Relaxed crystal structures

MgPtGa4 (Cmcm), relaxed in r2SCAN+rVV10:
{"group": "Cmcm", "cell": {"a": 3.752, "b": 14.291, "c": 7.753}, "sites": [["Mg", "4c", 0, 0.3719, 0.25], ["Pt", "4c", 0, 0.7347, 0.25], ["Ga", "4a", 0, 0, 0], ["Ga", "4c", 0, 0.5593, 0.25], ["Ga", "8f", 0, 0.1791, 0.0432]]}

MgPtGa4 (I4/mcm), relaxed in r2SCAN+rVV10:
{"group": "I4/mcm", "cell": {"a": 6.367, "c": 10.3}, "sites": [["Pt", "4a", 0, 0, 0.25], ["Mg", "4c", 0, 0, 0], ["Ga", "16l", 0.1459, 0.6459, 0.1458]]}

Y4Mg3Rh2 (P2/m), relaxed in r2SCAN+rVV10:
{"group": "P2/m", "cell": {"a": 7.562, "b": 3.706, "c": 8.259, "beta": 106.98}, "sites": [["Y", "2m", 0.079, 0, 0.7179], ["Y", "2m", 0.396, 0, 0.1709], ["Mg", "1b", 0, 0.5, 0], ["Mg", "2n", 0.3002, 0.5, 0.5096], ["Rh", "2n", 0.3274, 0.5, 0.8775]]}

Mg2RuGe (P63/mmc), relaxed in r2SCAN+rVV10:
{"group": "P6_3/mmc", "cell": {"a": 4.248, "c": 8.85}, "sites": [["Mg", "4f", "1/3", "2/3", 0.5819], ["Ru", "2c", "1/3", "2/3", 0.25], ["Ge", "2b", 0, 0, 0.25]]}

Mg2RuGe (Fm-3m), relaxed in r2SCAN+rVV10:
{"group": "Fm-3m", "cell": {"a": 6.343}, "sites": [["Ru", "4a", 0, 0, 0], ["Ge", "4b", 0.5, 0.5, 0.5], ["Mg", "8c", 0.25, 0.25, 0.25]]}

Mg2RuSi2 (C2/m), relaxed in r2SCAN+rVV10:
{"group": "C2/m", "cell": {"a": 9.834, "b": 4.033, "c": 9.586, "beta": 118.45}, "sites": [["Mg", "4i", 0.0081, 0, 0.1786], ["Mg", "4i", 0.1958, 0, 0.6111], ["Ru", "4i", 0.2747, 0, 0.1308], ["Si", "4i", 0.3609, 0, 0.9389], ["Si", "4i", 0.4971, 0, 0.6208]]}

BaMg5Pd2 (Immm), relaxed in r2SCAN+rVV10:
{"group": "Immm", "cell": {"a": 4.376, "b": 8.198, "c": 10.528}, "sites": [["Ba", "2a", 0, 0, 0], ["Mg", "2d", 0.5, 0, 0.5], ["Mg", "8l", 0, 0.1831, 0.3341], ["Pd", "4j", 0.5, 0, 0.2538]]}

Mg2RuSi (P63/mmc), relaxed in r2SCAN+rVV10:
{"group": "P6_3/mmc", "cell": {"a": 4.135, "c": 9.034}, "sites": [["Mg", "4f", "1/3", "2/3", 0.5836], ["Ru", "2c", "1/3", "2/3", 0.25], ["Si", "2b", 0, 0, 0.25]]}
